Relaxed structures from a DFT study of chd adsorbed on Ru(10-11)

They can include metastable forms and reference structures, such as a clean host or a free molecule. Learned potentials proposed many of the starting structures, and made any amorphous part.

A slab (C6H8Ru56), relaxed in rev-vdW-DF2 with the first 28 atoms held:
70
Lattice="9.7555 0 0 -4.8777 9.4871 0 0 0 25" pbc="T T F"
Ru 3.493 0 6
Ru 8.371 1.355 6
Ru 3.493 2.711 6
Ru -1.385 4.066 6
Ru 3.493 5.421 6
Ru -1.385 6.777 6
Ru 3.493 8.132 6
Ru 0.866 0 6.343
Ru 5.743 1.355 6.343
Ru 0.866 2.711 6.343
Ru 5.744 4.066 6.343
Ru 0.866 5.421 6.343
Ru 5.744 6.777 6.343
Ru 0.866 8.132 6.343
Ru 7.241 0 8.058
Ru 2.363 1.355 8.058
Ru 7.241 2.711 8.058
Ru 2.363 4.066 8.058
Ru -2.515 5.421 8.058
Ru 2.363 6.777 8.058
Ru -2.515 8.132 8.058
Ru 4.614 0 8.401
Ru -0.264 1.355 8.401
Ru 4.614 2.711 8.401
Ru -0.264 4.066 8.401
Ru 4.614 5.421 8.401
Ru -0.264 6.777 8.401
Ru 4.614 8.132 8.401
Ru 6.096 1.359 10.146
Ru 1.22 2.72 10.15
Ru 1.232 5.431 10.139
Ru 1.224 8.138 10.127
Ru 6.097 4.079 10.154
Ru 6.092 6.786 10.165
Ru -3.657 9.486 10.161
Ru 3.468 1.354 10.488
Ru 8.35 2.722 10.487
Ru 3.483 4.086 10.496
Ru -1.398 5.424 10.486
Ru 3.486 6.78 10.482
Ru -1.411 8.128 10.496
Ru 3.483 9.482 10.494
Ru 5.016 0.007 12.146
Ru 0.125 1.387 12.136
Ru 5.005 2.692 12.134
Ru 0.145 4.076 12.145
Ru 0.137 6.779 12.142
Ru 5.044 5.417 12.233
Ru 5.033 8.173 12.232
Ru 2.387 0.06 12.432
Ru 7.209 1.369 12.419
Ru 2.342 2.71 12.423
Ru 7.265 4.01 12.419
Ru 2.32 5.405 12.448
Ru 2.304 8.157 12.444
Ru -2.449 6.784 12.456
C 3.847 7.58 14.031
C 3.966 6.108 14.091
H -2.402 6.328 14.314
C 5.252 5.497 14.384
H 2.835 8.003 14.359
C 4.991 8.393 14.4
H 3.063 5.551 14.463
H 4.747 9.431 14.656
H 5.198 4.477 14.78
C 6.388 6.337 14.948
C -3.741 7.77 15.323
H -2.834 8.393 15.383
H -2.946 5.817 15.827
H 5.571 7.762 16.34

A slab (C6H8Ru56), relaxed in rev-vdW-DF2 with the first 28 atoms held:
70
Lattice="9.7555 0 0 -4.8777 9.4871 0 0 0 25" pbc="T T F"
Ru 3.493 0 6
Ru 8.371 1.355 6
Ru 3.493 2.711 6
Ru -1.385 4.066 6
Ru 3.493 5.421 6
Ru -1.385 6.777 6
Ru 3.493 8.132 6
Ru 0.866 0 6.343
Ru 5.743 1.355 6.343
Ru 0.866 2.711 6.343
Ru 5.744 4.066 6.343
Ru 0.866 5.421 6.343
Ru 5.744 6.777 6.343
Ru 0.866 8.132 6.343
Ru 7.241 0 8.058
Ru 2.363 1.355 8.058
Ru 7.241 2.711 8.058
Ru 2.363 4.066 8.058
Ru -2.515 5.421 8.058
Ru 2.363 6.777 8.058
Ru -2.515 8.132 8.058
Ru 4.614 0 8.401
Ru -0.264 1.355 8.401
Ru 4.614 2.711 8.401
Ru -0.264 4.066 8.401
Ru 4.614 5.421 8.401
Ru -0.264 6.777 8.401
Ru 4.614 8.132 8.401
Ru 1.224 0.006 10.144
Ru 6.101 1.363 10.142
Ru 1.227 2.726 10.149
Ru 6.09 4.071 10.121
Ru 6.086 6.783 10.124
Ru 1.225 8.131 10.146
Ru 1.22 5.43 10.155
Ru 8.361 0.007 10.491
Ru 3.478 1.36 10.483
Ru 8.35 2.726 10.47
Ru 3.507 4.084 10.494
Ru -1.433 5.424 10.533
Ru 3.503 6.776 10.496
Ru -1.407 8.123 10.494
Ru 5.008 2.679 12.142
Ru 0.14 6.785 12.148
Ru 5.008 8.175 12.146
Ru 0.141 9.482 12.138
Ru 0.147 1.372 12.154
Ru 0.16 4.066 12.158
Ru 5.006 5.431 12.179
Ru 2.358 0.057 12.408
Ru 7.217 1.306 12.426
Ru 2.361 2.723 12.424
Ru 2.332 5.434 12.417
Ru 2.339 8.128 12.421
Ru -2.475 6.855 12.524
Ru 7.267 4.013 12.555
H -1.068 2.705 12.95
C 5.198 5.505 14.326
C 5.97 6.737 14.429
C 5.919 4.247 14.457
H 5.319 3.346 14.638
H 5.404 7.664 14.602
C 7.322 4.213 14.722
H 4.164 5.532 14.694
C -2.376 6.723 14.687
H -0.672 5.432 15
H 7.714 3.273 15.126
H -1.94 7.657 15.058
C -1.749 5.46 15.234
H -1.828 5.474 16.345

A slab (C6H8Ru56), relaxed in rev-vdW-DF2 with the first 28 atoms held:
70
Lattice="9.7555 0 0 -4.8777 9.4871 0 0 0 25" pbc="T T F"
Ru 3.493 0 6
Ru 8.371 1.355 6
Ru 3.493 2.711 6
Ru -1.385 4.066 6
Ru 3.493 5.421 6
Ru -1.385 6.777 6
Ru 3.493 8.132 6
Ru 0.866 0 6.343
Ru 5.743 1.355 6.343
Ru 0.866 2.711 6.343
Ru 5.744 4.066 6.343
Ru 0.866 5.421 6.343
Ru 5.744 6.777 6.343
Ru 0.866 8.132 6.343
Ru 7.241 0 8.058
Ru 2.363 1.355 8.058
Ru 7.241 2.711 8.058
Ru 2.363 4.066 8.058
Ru -2.515 5.421 8.058
Ru 2.363 6.777 8.058
Ru -2.515 8.132 8.058
Ru 4.614 0 8.401
Ru -0.264 1.355 8.401
Ru 4.614 2.711 8.401
Ru -0.264 4.066 8.401
Ru 4.614 5.421 8.401
Ru -0.264 6.777 8.401
Ru 4.614 8.132 8.401
Ru 1.211 0.004 10.146
Ru 6.096 4.078 10.147
Ru 6.106 6.783 10.138
Ru 6.093 1.363 10.151
Ru 1.219 2.718 10.153
Ru 1.233 5.43 10.175
Ru 1.228 8.143 10.167
Ru 8.34 0.001 10.49
Ru 3.479 1.351 10.494
Ru 8.344 2.709 10.479
Ru 3.475 4.063 10.479
Ru -1.383 5.435 10.484
Ru 3.465 6.773 10.473
Ru -1.37 8.132 10.502
Ru 0.129 1.349 12.147
Ru 4.989 2.738 12.144
Ru 0.129 4.045 12.135
Ru 5.007 5.422 12.13
Ru 5.017 8.131 12.133
Ru 4.991 0.043 12.186
Ru 0.092 6.75 12.182
Ru 2.322 0.005 12.415
Ru 7.234 1.412 12.412
Ru 2.333 2.697 12.428
Ru 7.216 4.077 12.414
Ru -2.559 6.776 12.409
Ru 2.389 5.445 12.509
Ru 2.404 8.2 12.5
H 0.018 9.363 14.17
C 0.154 6.298 14.314
H -0.486 5.419 14.493
C 1.591 5.959 14.454
C 2.491 7.087 14.58
C 1.995 8.439 14.608
H 3.522 6.902 14.889
H 1.871 5.031 14.979
C 0.549 8.722 14.96
H 2.712 9.182 14.977
H -1.353 7.681 15.067
C -0.28 7.465 15.199
H 0.505 9.399 15.832
H -0.141 7.155 16.256

A slab (C6H8Ru56), relaxed in rev-vdW-DF2 with the first 28 atoms held:
70
Lattice="9.7555 0 0 -4.8777 9.4871 0 0 0 25" pbc="T T F"
Ru 3.493 0 6
Ru 8.371 1.355 6
Ru 3.493 2.711 6
Ru -1.385 4.066 6
Ru 3.493 5.421 6
Ru -1.385 6.777 6
Ru 3.493 8.132 6
Ru 0.866 0 6.343
Ru 5.743 1.355 6.343
Ru 0.866 2.711 6.343
Ru 5.744 4.066 6.343
Ru 0.866 5.421 6.343
Ru 5.744 6.777 6.343
Ru 0.866 8.132 6.343
Ru 7.241 0 8.058
Ru 2.363 1.355 8.058
Ru 7.241 2.711 8.058
Ru 2.363 4.066 8.058
Ru -2.515 5.421 8.058
Ru 2.363 6.777 8.058
Ru -2.515 8.132 8.058
Ru 4.614 0 8.401
Ru -0.264 1.355 8.401
Ru 4.614 2.711 8.401
Ru -0.264 4.066 8.401
Ru 4.614 5.421 8.401
Ru -0.264 6.777 8.401
Ru 4.614 8.132 8.401
Ru 1.222 2.707 10.128
Ru 1.217 5.426 10.149
Ru 1.231 0.014 10.152
Ru 6.106 1.367 10.162
Ru 6.099 4.061 10.159
Ru 6.096 6.785 10.15
Ru 1.225 8.148 10.159
Ru 8.371 0.01 10.489
Ru 3.475 1.358 10.477
Ru -1.382 2.714 10.495
Ru 3.465 4.058 10.498
Ru -1.411 5.43 10.482
Ru 3.469 6.775 10.484
Ru -1.407 8.135 10.479
Ru 0.116 4.094 12.142
Ru 5.009 5.429 12.139
Ru 0.123 6.783 12.139
Ru 4.999 8.127 12.137
Ru 0.147 9.474 12.138
Ru 0.148 1.372 12.172
Ru 5.025 2.715 12.185
Ru 7.252 1.355 12.43
Ru 7.236 4.082 12.431
Ru 2.338 5.459 12.418
Ru -2.542 6.758 12.42
Ru 2.357 8.133 12.429
Ru 2.375 2.788 12.508
Ru -2.477 9.444 12.532
H 0.261 1.184 14.244
C 3.614 2.177 14.195
C 3.456 0.719 14.339
H 4.668 2.567 14.276
H 4.361 0.141 14.587
C 2.548 3.047 14.643
C 2.174 0.159 14.672
H 2.842 4.07 14.909
C 1.023 1.059 15.081
H -2.698 8.648 15.12
C 1.464 2.457 15.517
H 0.595 3.132 15.554
H 0.425 0.57 15.868
H 1.862 2.39 16.55

A slab (C6H8Ru56), relaxed in rev-vdW-DF2 with the first 28 atoms held:
70
Lattice="9.7555 0 0 -4.8777 9.4871 0 0 0 25" pbc="T T F"
Ru 3.493 0 6
Ru 8.371 1.355 6
Ru 3.493 2.711 6
Ru -1.385 4.066 6
Ru 3.493 5.421 6
Ru -1.385 6.777 6
Ru 3.493 8.132 6
Ru 0.866 0 6.343
Ru 5.743 1.355 6.343
Ru 0.866 2.711 6.343
Ru 5.744 4.066 6.343
Ru 0.866 5.421 6.343
Ru 5.744 6.777 6.343
Ru 0.866 8.132 6.343
Ru 7.241 0 8.058
Ru 2.363 1.355 8.058
Ru 7.241 2.711 8.058
Ru 2.363 4.066 8.058
Ru -2.515 5.421 8.058
Ru 2.363 6.777 8.058
Ru -2.515 8.132 8.058
Ru 4.614 0 8.401
Ru -0.264 1.355 8.401
Ru 4.614 2.711 8.401
Ru -0.264 4.066 8.401
Ru 4.614 5.421 8.401
Ru -0.264 6.777 8.401
Ru 4.614 8.132 8.401
Ru 1.212 0.002 10.147
Ru 6.105 4.072 10.141
Ru 6.1 6.783 10.14
Ru 6.087 1.362 10.16
Ru 1.218 2.72 10.155
Ru 1.227 5.43 10.158
Ru 1.218 8.131 10.159
Ru 8.341 0.015 10.491
Ru 3.467 1.349 10.483
Ru 8.352 2.722 10.5
Ru 3.477 4.069 10.477
Ru -1.402 5.418 10.482
Ru 3.486 6.79 10.47
Ru -1.391 8.102 10.515
Ru 5.008 0.017 12.146
Ru 0.129 1.365 12.148
Ru 5 2.722 12.142
Ru 4.988 5.428 12.127
Ru 4.999 8.141 12.14
Ru 0.164 4.06 12.178
Ru 0.156 6.776 12.236
Ru 2.324 0.026 12.411
Ru 7.219 1.373 12.428
Ru 2.367 2.701 12.428
Ru 7.2 4.041 12.447
Ru 2.43 5.398 12.425
Ru 2.387 8.175 12.43
Ru -2.539 6.823 12.514
C -1.883 5.514 14.138
C -0.414 5.546 14.057
H 0.11 4.572 14.252
H 7.411 4.502 14.393
C 0.33 6.741 14.399
H -0.382 8.801 14.383
H 1.358 6.558 14.743
C -2.583 6.669 14.665
H 6.148 6.489 15.008
C -0.364 7.922 15.071
C -1.801 7.633 15.53
H -2.354 8.581 15.636
H 0.244 8.252 15.93
H -1.759 7.187 16.545
